Relaxed structures from a DFT study of these cases:
- a 2-atom Rh cluster on bare RuAl(110)
- a single Rh adatom on bare RuAl(110)
- a 3-atom Rh cluster on bare RuAl(110)
- a 4-atom Rh cluster on bare RuAl(110)
- a 5-atom Rh cluster on bare RuAl(110)
- a 6-atom Rh cluster on bare RuAl(110)

They can include metastable forms and reference structures, such as a clean host or a free molecule. Learned potentials proposed many of the starting structures, and made any amorphous part.

A slab (Al32RhRu32), relaxed in PBEsol with the first 32 atoms held:
65
Lattice="11.9071 0 0 -5.9535 8.4196 0 0 0 24.8" pbc="T T F"
Al 1.488 0 2
Al 4.465 0 2
Al 7.442 0 2
Al 10.419 0 2
Ru 0 2.105 2
Ru 2.977 2.105 2
Ru 5.954 2.105 2
Ru 8.93 2.105 2
Al -1.488 4.21 2
Al 1.488 4.21 2
Al 4.465 4.21 2
Al 7.442 4.21 2
Ru -2.977 6.315 2
Ru 0 6.315 2
Ru 2.977 6.315 2
Ru 5.954 6.315 2
Ru 0 0 4.105
Ru 2.977 0 4.105
Ru 5.954 0 4.105
Ru 8.93 0 4.105
Al -1.488 2.105 4.105
Al 1.488 2.105 4.105
Al 4.465 2.105 4.105
Al 7.442 2.105 4.105
Ru -2.977 4.21 4.105
Ru 0 4.21 4.105
Ru 2.977 4.21 4.105
Ru 5.954 4.21 4.105
Al -4.465 6.315 4.105
Al -1.488 6.315 4.105
Al 1.488 6.315 4.105
Al 4.465 6.315 4.105
Al -1.542 4.21 6.114
Al 4.519 4.21 6.114
Al 1.488 0.015 6.17
Al 4.465 0 6.19
Al 10.418 0 6.19
Ru 0.002 2.132 6.236
Ru 2.975 2.132 6.235
Ru 5.962 2.091 6.187
Ru 8.922 2.091 6.187
Al 1.488 4.21 6.17
Al 7.442 4.21 6.204
Ru -2.985 6.329 6.187
Ru 0.002 6.288 6.234
Ru 2.975 6.288 6.234
Ru 5.962 6.329 6.187
Al 1.489 8.405 6.169
Ru 6 0.005 8.265
Ru 8.886 0.005 8.265
Al 4.488 2.038 8.304
Al 10.397 2.038 8.305
Al 7.441 2.166 8.311
Ru -2.917 4.209 8.269
Ru -0.143 4.211 8.252
Ru 3.119 4.209 8.252
Ru 5.894 4.21 8.269
Al 7.443 6.253 8.312
Al -1.509 6.38 8.305
Al 4.485 6.379 8.305
Ru -5.911 8.41 8.265
Ru -3.02 8.41 8.264
Al 1.488 2.112 8.41
Al 1.488 6.298 8.409
Rh 1.489 4.186 10.001

A slab (Al32RhRu32), relaxed in PBEsol with the first 32 atoms held:
65
Lattice="11.9071 0 0 -5.9535 8.4196 0 0 0 24.8" pbc="T T F"
Al 1.488 0 2
Al 4.465 0 2
Al 7.442 0 2
Al 10.419 0 2
Ru 0 2.105 2
Ru 2.977 2.105 2
Ru 5.954 2.105 2
Ru 8.93 2.105 2
Al -1.488 4.21 2
Al 1.488 4.21 2
Al 4.465 4.21 2
Al 7.442 4.21 2
Ru -2.977 6.315 2
Ru 0 6.315 2
Ru 2.977 6.315 2
Ru 5.954 6.315 2
Ru 0 0 4.105
Ru 2.977 0 4.105
Ru 5.954 0 4.105
Ru 8.93 0 4.105
Al -1.488 2.105 4.105
Al 1.488 2.105 4.105
Al 4.465 2.105 4.105
Al 7.442 2.105 4.105
Ru -2.977 4.21 4.105
Ru 0 4.21 4.105
Ru 2.977 4.21 4.105
Ru 5.954 4.21 4.105
Al -4.465 6.315 4.105
Al -1.488 6.315 4.105
Al 1.488 6.315 4.105
Al 4.465 6.315 4.105
Al 4.525 0 6.109
Al 10.359 0 6.109
Al 1.488 0 6.169
Al 7.442 0 6.207
Ru 0 2.075 6.236
Ru 2.977 2.075 6.235
Ru 5.963 2.121 6.186
Ru 8.921 2.121 6.186
Al -1.488 4.21 6.193
Al 1.488 4.191 6.167
Al 4.465 4.21 6.192
Al 7.442 4.229 6.167
Ru -2.977 6.345 6.236
Ru 0.01 6.299 6.186
Ru 2.967 6.299 6.186
Ru 5.954 6.345 6.235
Ru 3.139 0 8.248
Ru 11.744 0 8.248
Ru 5.886 0 8.272
Ru 8.999 0 8.272
Al 7.442 2.034 8.312
Al -1.512 2.184 8.305
Al 4.489 2.183 8.304
Ru 0.053 4.216 8.266
Ru 2.925 4.216 8.266
Ru 6.006 4.203 8.266
Ru 8.878 4.203 8.266
Al -1.464 6.236 8.305
Al 4.441 6.237 8.304
Al 1.488 6.385 8.312
Al 1.489 2.088 8.405
Al -4.465 6.332 8.405
Rh 1.488 0 9.981

A slab (Al32RhRu32, net moment 0.7 μB), relaxed in r2SCAN+rVV10 with the first 32 atoms held:
65
Lattice="11.9071 0 0 -5.9535 8.4196 0 0 0 24.8" pbc="T T F"
Al 1.488 0 2
Al 4.465 0 2
Al 7.442 0 2
Al 10.419 0 2
Ru 0 2.105 2
Ru 2.977 2.105 2
Ru 5.954 2.105 2
Ru 8.93 2.105 2
Al -1.488 4.21 2
Al 1.488 4.21 2
Al 4.465 4.21 2
Al 7.442 4.21 2
Ru -2.977 6.315 2
Ru 0 6.315 2
Ru 2.977 6.315 2
Ru 5.954 6.315 2
Ru 0 0 4.105
Ru 2.977 0 4.105
Ru 5.954 0 4.105
Ru 8.93 0 4.105
Al -1.488 2.105 4.105
Al 1.488 2.105 4.105
Al 4.465 2.105 4.105
Al 7.442 2.105 4.105
Ru -2.977 4.21 4.105
Ru 0 4.21 4.105
Ru 2.977 4.21 4.105
Ru 5.954 4.21 4.105
Al -4.465 6.315 4.105
Al -1.488 6.315 4.105
Al 1.488 6.315 4.105
Al 4.465 6.315 4.105
Al 4.527 0 6.112
Al 10.357 0 6.112
Al 1.488 0 6.166
Al 7.442 0 6.214
Ru 0.003 2.077 6.24
Ru 2.974 2.077 6.24
Ru 5.962 2.121 6.19
Ru 8.923 2.121 6.19
Al -1.488 4.21 6.198
Al 1.488 4.195 6.176
Al 4.465 4.21 6.198
Al 7.442 4.225 6.176
Ru -2.98 6.343 6.24
Ru 0.008 6.299 6.19
Ru 2.969 6.299 6.19
Ru 5.957 6.343 6.24
Ru 3.137 0 8.267
Ru 5.884 0 8.301
Ru 9 0 8.301
Ru 11.747 0 8.267
Al 7.442 2.033 8.293
Al -1.512 2.184 8.288
Al 4.489 2.183 8.288
Ru 0.051 4.216 8.299
Ru 2.926 4.216 8.299
Ru 6.004 4.203 8.299
Ru 8.88 4.203 8.299
Al -1.464 6.236 8.288
Al 4.441 6.236 8.288
Al 1.488 6.386 8.293
Al 1.489 2.088 8.389
Al -4.465 6.332 8.389
Rh 1.488 0.001 10.003

A slab (Al32RhRu32), relaxed in RPBE with the first 32 atoms held:
65
Lattice="11.9071 0 0 -5.9535 8.4196 0 0 0 24.8" pbc="T T F"
Al 1.488 0 2
Al 4.465 0 2
Al 7.442 0 2
Al 10.419 0 2
Ru 0 2.105 2
Ru 2.977 2.105 2
Ru 5.954 2.105 2
Ru 8.93 2.105 2
Al -1.488 4.21 2
Al 1.488 4.21 2
Al 4.465 4.21 2
Al 7.442 4.21 2
Ru -2.977 6.315 2
Ru 0 6.315 2
Ru 2.977 6.315 2
Ru 5.954 6.315 2
Ru 0 0 4.105
Ru 2.977 0 4.105
Ru 5.954 0 4.105
Ru 8.93 0 4.105
Al -1.488 2.105 4.105
Al 1.488 2.105 4.105
Al 4.465 2.105 4.105
Al 7.442 2.105 4.105
Ru -2.977 4.21 4.105
Ru 0 4.21 4.105
Ru 2.977 4.21 4.105
Ru 5.954 4.21 4.105
Al -4.465 6.315 4.105
Al -1.488 6.315 4.105
Al 1.488 6.315 4.105
Al 4.465 6.315 4.105
Al 1.488 0 6.228
Al 4.506 0 6.181
Al 10.378 0 6.181
Ru 5.96 2.116 6.236
Ru 8.924 2.116 6.236
Al -1.489 4.21 6.245
Al 1.488 4.199 6.231
Al 4.465 4.21 6.245
Al 7.442 4.22 6.231
Ru 0.006 6.304 6.236
Ru 2.97 6.304 6.236
Al 7.442 0 6.26
Ru 0.007 2.086 6.28
Ru 2.97 2.086 6.28
Ru -2.983 6.334 6.28
Ru 5.96 6.334 6.28
Ru 3.076 0 8.385
Ru 5.903 0 8.385
Ru 8.98 0 8.385
Ru 11.807 0 8.384
Al 7.442 2.051 8.405
Al -1.5 2.154 8.394
Al 4.476 2.154 8.394
Ru 0.034 4.219 8.385
Ru 2.943 4.219 8.385
Ru 5.988 4.201 8.385
Ru 8.896 4.201 8.385
Al -1.477 6.266 8.394
Al 4.454 6.266 8.394
Al 1.488 6.369 8.405
Al 1.488 2.096 8.532
Al -4.465 6.324 8.532
Rh 1.488 0.002 10.233

A slab (Al32Rh2Ru32), relaxed in PBEsol with the first 32 atoms held:
66
Lattice="11.9071 0 0 -5.9535 8.4196 0 0 0 24.8" pbc="T T F"
Al 1.488 0 2
Al 4.465 0 2
Al 7.442 0 2
Al 10.419 0 2
Ru 0 2.105 2
Ru 2.977 2.105 2
Ru 5.954 2.105 2
Ru 8.93 2.105 2
Al -1.488 4.21 2
Al 1.488 4.21 2
Al 4.465 4.21 2
Al 7.442 4.21 2
Ru -2.977 6.315 2
Ru 0 6.315 2
Ru 2.977 6.315 2
Ru 5.954 6.315 2
Ru 0 0 4.105
Ru 2.977 0 4.105
Ru 5.954 0 4.105
Ru 8.93 0 4.105
Al -1.488 2.105 4.105
Al 1.488 2.105 4.105
Al 4.465 2.105 4.105
Al 7.442 2.105 4.105
Ru -2.977 4.21 4.105
Ru 0 4.21 4.105
Ru 2.977 4.21 4.105
Ru 5.954 4.21 4.105
Al -4.465 6.315 4.105
Al -1.488 6.315 4.105
Al 1.488 6.315 4.105
Al 4.465 6.315 4.105
Al 4.527 0.001 6.08
Al 7.444 4.229 6.143
Al 4.413 8.404 6.121
Ru 2.997 2.067 6.214
Ru 5.961 2.12 6.18
Ru 8.906 2.118 6.177
Al -1.484 4.209 6.221
Al 1.487 4.195 6.17
Al 4.465 4.214 6.191
Ru 0.004 6.299 6.197
Ru 2.962 6.3 6.189
Ru 5.956 6.333 6.221
Al -4.479 8.417 6.199
Al 1.484 8.415 6.196
Ru -0.009 2.079 6.268
Ru -2.97 6.353 6.275
Ru 11.653 0.118 8.295
Al 7.412 2.006 8.293
Al 1.687 2.05 8.324
Al 4.52 2.242 8.292
Al 10.208 2.204 8.307
Ru 0.121 4.092 8.349
Ru 6.047 4.233 8.259
Ru 8.776 4.249 8.275
Ru 2.944 4.259 8.264
Al -1.404 6.109 8.331
Al 1.441 6.342 8.316
Al 4.473 6.261 8.298
Ru -2.66 8.365 8.263
Ru -0.09 8.395 8.267
Ru 2.988 8.371 8.268
Al -4.553 6.468 8.383
Rh 1.618 0.071 9.963
Rh -0.011 2.085 10.005

A slab (Al32Rh2Ru32), relaxed in PBEsol with the first 32 atoms held:
66
Lattice="11.9071 0 0 -5.9535 8.4196 0 0 0 24.8" pbc="T T F"
Al 1.488 0 2
Al 4.465 0 2
Al 7.442 0 2
Al 10.419 0 2
Ru 0 2.105 2
Ru 2.977 2.105 2
Ru 5.954 2.105 2
Ru 8.93 2.105 2
Al -1.488 4.21 2
Al 1.488 4.21 2
Al 4.465 4.21 2
Al 7.442 4.21 2
Ru -2.977 6.315 2
Ru 0 6.315 2
Ru 2.977 6.315 2
Ru 5.954 6.315 2
Ru 0 0 4.105
Ru 2.977 0 4.105
Ru 5.954 0 4.105
Ru 8.93 0 4.105
Al -1.488 2.105 4.105
Al 1.488 2.105 4.105
Al 4.465 2.105 4.105
Al 7.442 2.105 4.105
Ru -2.977 4.21 4.105
Ru 0 4.21 4.105
Ru 2.977 4.21 4.105
Ru 5.954 4.21 4.105
Al -4.465 6.315 4.105
Al -1.488 6.315 4.105
Al 1.488 6.315 4.105
Al 4.465 6.315 4.105
Al 7.446 0.018 6.148
Al -1.43 4.212 6.082
Al 4.415 4.197 6.13
Al 4.466 0.006 6.191
Ru 0.002 2.09 6.195
Ru 2.962 2.09 6.187
Ru 5.959 2.122 6.218
Al 1.483 4.205 6.201
Al 7.43 4.207 6.195
Ru -2.959 6.282 6.209
Ru 0.007 6.33 6.178
Ru 2.952 6.326 6.174
Al -4.468 8.408 6.172
Al 4.469 8.418 6.223
Ru 8.936 2.14 6.268
Ru 5.949 6.292 6.261
Ru 6.044 0.021 8.26
Ru 8.787 0.026 8.278
Ru 2.948 0.064 8.263
Al 10.492 1.905 8.325
Al 1.434 2.141 8.315
Al 4.482 2.068 8.296
Ru -2.689 4.157 8.264
Ru -0.109 4.189 8.269
Ru 2.987 4.16 8.271
Ru 5.748 4.315 8.295
Al 1.456 6.211 8.291
Al -4.263 6.277 8.326
Al 4.268 6.386 8.295
Al -1.44 6.452 8.285
Ru -5.839 8.307 8.349
Al 7.368 2.242 8.389
Rh 7.579 4.296 9.998
Rh 5.947 6.3 10.006

A slab (Al32Rh2Ru32, net moment 2 μB), relaxed in PBEsol with the first 32 atoms held:
66
Lattice="11.9071 0 0 -5.9535 8.4196 0 0 0 24.8" pbc="T T F"
Al 1.488 0 2
Al 4.465 0 2
Al 7.442 0 2
Al 10.419 0 2
Ru 0 2.105 2
Ru 2.977 2.105 2
Ru 5.954 2.105 2
Ru 8.93 2.105 2
Al -1.488 4.21 2
Al 1.488 4.21 2
Al 4.465 4.21 2
Al 7.442 4.21 2
Ru -2.977 6.315 2
Ru 0 6.315 2
Ru 2.977 6.315 2
Ru 5.954 6.315 2
Ru 0 0 4.105
Ru 2.977 0 4.105
Ru 5.954 0 4.105
Ru 8.93 0 4.105
Al -1.488 2.105 4.105
Al 1.488 2.105 4.105
Al 4.465 2.105 4.105
Al 7.442 2.105 4.105
Ru -2.977 4.21 4.105
Ru 0 4.21 4.105
Ru 2.977 4.21 4.105
Ru 5.954 4.21 4.105
Al -4.465 6.315 4.105
Al -1.488 6.315 4.105
Al 1.488 6.315 4.105
Al 4.465 6.315 4.105
Al 4.517 0 6.125
Al 10.367 0 6.125
Al 1.489 0 6.17
Al 7.442 0 6.197
Ru 0.002 2.082 6.232
Ru 2.975 2.082 6.233
Ru 5.961 2.116 6.187
Ru 8.923 2.116 6.188
Al -1.488 4.21 6.183
Al 1.488 4.197 6.174
Al 4.465 4.21 6.183
Al 7.442 4.222 6.174
Ru -2.979 6.338 6.232
Ru 0.008 6.303 6.188
Ru 2.969 6.303 6.188
Ru 5.955 6.338 6.233
Ru 3.078 0.001 8.24
Ru 11.805 0.001 8.24
Ru 5.928 0.001 8.264
Ru 8.957 -0.001 8.263
Al -1.507 2.146 8.313
Al 4.484 2.144 8.313
Al 7.443 2.073 8.31
Ru 0.021 4.221 8.258
Ru 2.957 4.22 8.259
Ru 5.974 4.199 8.259
Ru 8.909 4.2 8.258
Al -1.47 6.276 8.313
Al 1.488 6.346 8.311
Al 4.447 6.275 8.314
Al 1.487 2.122 8.403
Al 7.442 6.299 8.403
Rh -4.466 8.417 10.024
Rh -4.457 8.385 12.27

A slab (Al32Rh2Ru32, net moment 1.3 μB), relaxed in r2SCAN+rVV10 with the first 32 atoms held:
66
Lattice="11.9071 0 0 -5.9535 8.4196 0 0 0 24.8" pbc="T T F"
Al 1.488 0 2
Al 4.465 0 2
Al 7.442 0 2
Al 10.419 0 2
Ru 0 2.105 2
Ru 2.977 2.105 2
Ru 5.954 2.105 2
Ru 8.93 2.105 2
Al -1.488 4.21 2
Al 1.488 4.21 2
Al 4.465 4.21 2
Al 7.442 4.21 2
Ru -2.977 6.315 2
Ru 0 6.315 2
Ru 2.977 6.315 2
Ru 5.954 6.315 2
Ru 0 0 4.105
Ru 2.977 0 4.105
Ru 5.954 0 4.105
Ru 8.93 0 4.105
Al -1.488 2.105 4.105
Al 1.488 2.105 4.105
Al 4.465 2.105 4.105
Al 7.442 2.105 4.105
Ru -2.977 4.21 4.105
Ru 0 4.21 4.105
Ru 2.977 4.21 4.105
Ru 5.954 4.21 4.105
Al -4.465 6.315 4.105
Al -1.488 6.315 4.105
Al 1.488 6.315 4.105
Al 4.465 6.315 4.105
Al 4.526 0.003 6.084
Al 4.409 8.399 6.127
Ru 2.992 2.071 6.219
Ru 5.96 2.121 6.185
Ru 8.909 2.115 6.182
Al -1.493 4.207 6.212
Al 1.493 4.198 6.178
Al 4.464 4.215 6.198
Al 7.447 4.224 6.152
Ru 0.001 6.297 6.201
Ru 2.963 6.3 6.188
Ru 5.961 6.329 6.224
Al -4.473 8.416 6.183
Al 1.484 8.413 6.205
Ru -0.007 2.078 6.28
Ru -2.974 6.351 6.272
Ru 11.699 0.113 8.296
Al 7.414 2.005 8.276
Al 1.685 2.071 8.332
Al 4.514 2.25 8.274
Al 10.215 2.176 8.296
Ru 6.051 4.234 8.294
Ru 8.795 4.24 8.313
Ru 2.952 4.271 8.297
Al -1.414 6.123 8.307
Al 1.44 6.35 8.293
Al 4.48 6.276 8.275
Ru -2.678 8.371 8.282
Ru -0.103 8.403 8.3
Ru 2.987 8.37 8.299
Ru 0.093 4.096 8.365
Al -4.541 6.46 8.37
Rh 1.626 0.081 10.007
Rh -0.02 2.096 10.023

A slab (Al32Rh2Ru32), relaxed in RPBE with the first 32 atoms held:
66
Lattice="11.9071 0 0 -5.9535 8.4196 0 0 0 24.8" pbc="T T F"
Al 1.488 0 2
Al 4.465 0 2
Al 7.442 0 2
Al 10.419 0 2
Ru 0 2.105 2
Ru 2.977 2.105 2
Ru 5.954 2.105 2
Ru 8.93 2.105 2
Al -1.488 4.21 2
Al 1.488 4.21 2
Al 4.465 4.21 2
Al 7.442 4.21 2
Ru -2.977 6.315 2
Ru 0 6.315 2
Ru 2.977 6.315 2
Ru 5.954 6.315 2
Ru 0 0 4.105
Ru 2.977 0 4.105
Ru 5.954 0 4.105
Ru 8.93 0 4.105
Al -1.488 2.105 4.105
Al 1.488 2.105 4.105
Al 4.465 2.105 4.105
Al 7.442 2.105 4.105
Ru -2.977 4.21 4.105
Ru 0 4.21 4.105
Ru 2.977 4.21 4.105
Ru 5.954 4.21 4.105
Al -4.465 6.315 4.105
Al -1.488 6.315 4.105
Al 1.488 6.315 4.105
Al 4.465 6.315 4.105
Al 4.497 0.001 6.173
Ru 5.956 2.116 6.227
Ru 8.915 2.111 6.222
Al 1.483 4.209 6.243
Al 4.466 4.214 6.242
Al 7.448 4.218 6.233
Ru 0.002 6.309 6.238
Ru 2.969 6.307 6.234
Al 1.485 8.418 6.249
Al 4.441 8.415 6.208
Ru 0.009 2.096 6.29
Ru 2.979 2.089 6.257
Al -1.482 4.212 6.271
Ru -2.98 6.333 6.293
Ru 5.964 6.322 6.265
Al -4.471 8.416 6.259
Al 10.291 2.11 8.344
Ru 11.828 0.034 8.445
Al 1.636 2.077 8.448
Al 7.424 2.052 8.382
Al 4.485 2.169 8.373
Ru 5.99 4.208 8.383
Ru 8.865 4.218 8.407
Ru 2.971 4.265 8.378
Al -1.435 6.205 8.396
Al 1.44 6.328 8.391
Al 4.489 6.308 8.38
Ru -2.83 8.376 8.415
Ru -0.068 8.415 8.379
Ru 2.969 8.372 8.381
Ru 0.07 4.132 8.473
Al 7.402 6.366 8.504
Rh -0.063 2.109 10.198
Rh 1.613 0.09 10.323

A slab (Al32Rh2Ru32, net moment 5.7 μB), relaxed in r2SCAN+rVV10 with the first 32 atoms held:
66
Lattice="11.9071 0 0 -5.9535 8.4196 0 0 0 24.8" pbc="T T F"
Al 1.488 0 2
Al 4.465 0 2
Al 7.442 0 2
Al 10.419 0 2
Ru 0 2.105 2
Ru 2.977 2.105 2
Ru 5.954 2.105 2
Ru 8.93 2.105 2
Al -1.488 4.21 2
Al 1.488 4.21 2
Al 4.465 4.21 2
Al 7.442 4.21 2
Ru -2.977 6.315 2
Ru 0 6.315 2
Ru 2.977 6.315 2
Ru 5.954 6.315 2
Ru 0 0 4.105
Ru 2.977 0 4.105
Ru 5.954 0 4.105
Ru 8.93 0 4.105
Al -1.488 2.105 4.105
Al 1.488 2.105 4.105
Al 4.465 2.105 4.105
Al 7.442 2.105 4.105
Ru -2.977 4.21 4.105
Ru 0 4.21 4.105
Ru 2.977 4.21 4.105
Ru 5.954 4.21 4.105
Al -4.465 6.315 4.105
Al -1.488 6.315 4.105
Al 1.488 6.315 4.105
Al 4.465 6.315 4.105
Al 4.521 0 6.128
Al 10.363 0 6.128
Al 1.488 0 6.172
Al 7.442 0 6.209
Ru 0.003 2.082 6.232
Ru 2.974 2.082 6.231
Ru 5.96 2.117 6.188
Ru 8.924 2.117 6.188
Al -1.488 4.21 6.193
Al 1.488 4.199 6.182
Al 4.465 4.21 6.192
Al 7.442 4.22 6.183
Ru -2.98 6.338 6.232
Ru 0.007 6.303 6.188
Ru 2.97 6.303 6.188
Ru 5.957 6.338 6.232
Ru 3.085 0.001 8.268
Ru 5.92 0 8.295
Ru 8.964 0 8.295
Ru 11.799 0.001 8.267
Al 7.442 2.066 8.292
Al -1.508 2.151 8.289
Al 4.485 2.15 8.289
Ru 0.024 4.221 8.293
Ru 2.952 4.221 8.293
Ru 5.978 4.198 8.293
Ru 8.906 4.198 8.293
Al -1.468 6.269 8.29
Al 4.445 6.269 8.29
Al 1.489 6.353 8.292
Al 1.488 2.116 8.379
Al 7.442 6.303 8.379
Rh -4.465 8.414 10.042
Rh -4.458 8.365 12.39

A slab (Al32Rh2Ru32, net moment 2.4 μB), relaxed in RPBE with the first 32 atoms held:
66
Lattice="11.9071 0 0 -5.9535 8.4196 0 0 0 24.8" pbc="T T F"
Al 1.488 0 2
Al 4.465 0 2
Al 7.442 0 2
Al 10.419 0 2
Ru 0 2.105 2
Ru 2.977 2.105 2
Ru 5.954 2.105 2
Ru 8.93 2.105 2
Al -1.488 4.21 2
Al 1.488 4.21 2
Al 4.465 4.21 2
Al 7.442 4.21 2
Ru -2.977 6.315 2
Ru 0 6.315 2
Ru 2.977 6.315 2
Ru 5.954 6.315 2
Ru 0 0 4.105
Ru 2.977 0 4.105
Ru 5.954 0 4.105
Ru 8.93 0 4.105
Al -1.488 2.105 4.105
Al 1.488 2.105 4.105
Al 4.465 2.105 4.105
Al 7.442 2.105 4.105
Ru -2.977 4.21 4.105
Ru 0 4.21 4.105
Ru 2.977 4.21 4.105
Ru 5.954 4.21 4.105
Al -4.465 6.315 4.105
Al -1.488 6.315 4.105
Al 1.488 6.315 4.105
Al 4.465 6.315 4.105
Al 1.488 0 6.231
Al 4.509 0 6.185
Al 10.375 0 6.185
Ru 5.96 2.115 6.236
Ru 8.924 2.115 6.236
Al -1.488 4.21 6.241
Al 1.488 4.2 6.232
Al 4.465 4.21 6.241
Al 7.442 4.22 6.232
Ru 0.007 6.305 6.237
Ru 2.97 6.305 6.236
Al 7.442 0 6.256
Ru 0.005 2.086 6.279
Ru 2.972 2.086 6.279
Ru -2.981 6.334 6.28
Ru 5.959 6.334 6.28
Ru 3.066 0.001 8.372
Ru 5.93 0 8.383
Ru 8.955 0 8.383
Ru 11.817 0.001 8.372
Al -1.504 2.142 8.406
Al 4.481 2.141 8.406
Al 7.442 2.074 8.407
Ru 0.021 4.218 8.38
Ru 2.956 4.218 8.38
Ru 5.974 4.201 8.38
Ru 8.91 4.201 8.38
Al -1.473 6.278 8.407
Al 1.489 6.346 8.408
Al 4.449 6.278 8.406
Al 1.488 2.108 8.515
Al 7.442 6.311 8.516
Rh -4.465 8.414 10.24
Rh -4.462 8.382 12.554

A slab (Al32Rh3Ru32), relaxed in PBEsol with the first 32 atoms held:
67
Lattice="11.9071 0 0 -5.9535 8.4196 0 0 0 24.8" pbc="T T F"
Al 1.488 0 2
Al 4.465 0 2
Al 7.442 0 2
Al 10.419 0 2
Ru 0 2.105 2
Ru 2.977 2.105 2
Ru 5.954 2.105 2
Ru 8.93 2.105 2
Al -1.488 4.21 2
Al 1.488 4.21 2
Al 4.465 4.21 2
Al 7.442 4.21 2
Ru -2.977 6.315 2
Ru 0 6.315 2
Ru 2.977 6.315 2
Ru 5.954 6.315 2
Ru 0 0 4.105
Ru 2.977 0 4.105
Ru 5.954 0 4.105
Ru 8.93 0 4.105
Al -1.488 2.105 4.105
Al 1.488 2.105 4.105
Al 4.465 2.105 4.105
Al 7.442 2.105 4.105
Ru -2.977 4.21 4.105
Ru 0 4.21 4.105
Ru 2.977 4.21 4.105
Ru 5.954 4.21 4.105
Al -4.465 6.315 4.105
Al -1.488 6.315 4.105
Al 1.488 6.315 4.105
Al 4.465 6.315 4.105
Al 1.528 0 6.12
Al 7.39 0.009 6.077
Al -1.437 4.201 6.077
Al 4.425 4.21 6.12
Al 4.467 0.006 6.197
Al 10.432 0.002 6.202
Ru -0.002 2.078 6.224
Ru 2.977 2.105 6.185
Ru 5.955 2.133 6.224
Al 1.487 4.204 6.196
Al 7.428 4.208 6.202
Ru -2.951 6.275 6.208
Ru 0 6.315 6.183
Ru 2.951 6.355 6.208
Ru 8.93 2.105 6.35
Ru 5.954 6.315 6.29
Ru 2.931 0.045 8.268
Ru 6.073 0.02 8.265
Ru 8.62 0.07 8.276
Al 4.48 2.025 8.315
Al 1.473 2.185 8.315
Ru -2.666 4.139 8.276
Ru -0.119 4.19 8.265
Ru 3.022 4.165 8.268
Ru 5.69 4.327 8.322
Al -4.241 6.213 8.326
Al 1.441 6.163 8.303
Al 4.241 6.417 8.326
Al -1.441 6.467 8.303
Ru -5.69 8.303 8.322
Al 10.557 1.895 8.423
Al 7.303 2.315 8.423
Rh 7.578 4.293 10.018
Rh 5.954 6.315 10.01
Rh 4.33 8.337 10.018

A slab (Al32Rh3Ru32), relaxed in PBEsol with the first 32 atoms held:
67
Lattice="11.9071 0 0 -5.9535 8.4196 0 0 0 24.8" pbc="T T F"
Al 1.488 0 2
Al 4.465 0 2
Al 7.442 0 2
Al 10.419 0 2
Ru 0 2.105 2
Ru 2.977 2.105 2
Ru 5.954 2.105 2
Ru 8.93 2.105 2
Al -1.488 4.21 2
Al 1.488 4.21 2
Al 4.465 4.21 2
Al 7.442 4.21 2
Ru -2.977 6.315 2
Ru 0 6.315 2
Ru 2.977 6.315 2
Ru 5.954 6.315 2
Ru 0 0 4.105
Ru 2.977 0 4.105
Ru 5.954 0 4.105
Ru 8.93 0 4.105
Al -1.488 2.105 4.105
Al 1.488 2.105 4.105
Al 4.465 2.105 4.105
Al 7.442 2.105 4.105
Ru -2.977 4.21 4.105
Ru 0 4.21 4.105
Ru 2.977 4.21 4.105
Ru 5.954 4.21 4.105
Al -4.465 6.315 4.105
Al -1.488 6.315 4.105
Al 1.488 6.315 4.105
Al 4.465 6.315 4.105
Al 1.448 -0.001 6.123
Al -1.538 4.219 6.081
Al 4.505 4.21 6.123
Al 1.538 8.411 6.08
Ru -0.024 2.143 6.205
Ru 5.978 2.067 6.206
Ru 8.931 2.105 6.18
Al 1.499 4.212 6.202
Al 7.445 4.216 6.198
Ru -2.974 6.342 6.222
Ru 2.974 6.288 6.222
Ru 5.953 6.315 6.184
Al -1.5 8.418 6.202
Al 4.462 8.414 6.197
Ru 2.976 2.105 6.289
Ru 0 6.315 6.343
Ru 2.732 0.112 8.318
Al 4.687 2.02 8.328
Al 10.373 1.956 8.298
Al 1.266 2.191 8.329
Al 7.488 2.255 8.298
Ru 3.217 4.099 8.318
Ru -2.856 4.229 8.266
Ru -0.295 4.273 8.278
Ru 5.912 4.26 8.27
Al 7.462 6.241 8.311
Al 4.445 6.387 8.311
Ru -5.913 8.369 8.269
Ru 0.299 8.357 8.278
Ru 2.858 8.401 8.266
Al 1.615 6.115 8.422
Al -1.615 6.515 8.421
Rh 4.6 0.088 10.027
Rh 2.977 2.104 10.015
Rh 1.354 4.121 10.031

A slab (Al32Rh3Ru32, net moment 1 μB), relaxed in PBEsol with the first 32 atoms held:
67
Lattice="11.9071 0 0 -5.9535 8.4196 0 0 0 24.8" pbc="T T F"
Al 1.488 0 2
Al 4.465 0 2
Al 7.442 0 2
Al 10.419 0 2
Ru 0 2.105 2
Ru 2.977 2.105 2
Ru 5.954 2.105 2
Ru 8.93 2.105 2
Al -1.488 4.21 2
Al 1.488 4.21 2
Al 4.465 4.21 2
Al 7.442 4.21 2
Ru -2.977 6.315 2
Ru 0 6.315 2
Ru 2.977 6.315 2
Ru 5.954 6.315 2
Ru 0 0 4.105
Ru 2.977 0 4.105
Ru 5.954 0 4.105
Ru 8.93 0 4.105
Al -1.488 2.105 4.105
Al 1.488 2.105 4.105
Al 4.465 2.105 4.105
Al 7.442 2.105 4.105
Ru -2.977 4.21 4.105
Ru 0 4.21 4.105
Ru 2.977 4.21 4.105
Ru 5.954 4.21 4.105
Al -4.465 6.315 4.105
Al -1.488 6.315 4.105
Al 1.488 6.315 4.105
Al 4.465 6.315 4.105
Al 1.507 0.014 6.17
Al 7.424 0.015 6.17
Al 10.418 0 6.196
Ru -0.015 2.095 6.212
Ru 2.992 2.115 6.212
Ru 5.939 2.115 6.212
Ru 8.945 2.095 6.212
Al -1.488 4.214 6.191
Al 1.47 4.196 6.17
Al 4.466 4.21 6.196
Al 7.46 4.196 6.17
Ru -2.971 6.315 6.187
Ru -0.005 6.315 6.187
Ru 2.944 6.315 6.181
Ru 5.986 6.315 6.181
Al -1.488 8.416 6.191
Al 4.466 6.315 8.09
Ru 0.028 0.032 8.325
Ru 8.899 0.033 8.326
Al 1.489 2.104 8.31
Al 7.442 2.106 8.308
Ru -2.984 4.224 8.266
Ru 0.008 4.223 8.265
Ru 2.947 4.178 8.325
Ru 5.984 4.177 8.327
Al -4.466 6.315 8.302
Al -1.488 6.315 8.312
Al 1.489 6.314 8.302
Ru -2.985 8.406 8.265
Ru 0.009 8.405 8.266
Al -1.489 2.133 8.362
Al 4.466 2.076 8.363
Rh 4.464 4.997 10.08
Rh 4.462 7.632 10.081
Rh 4.458 6.314 12.053
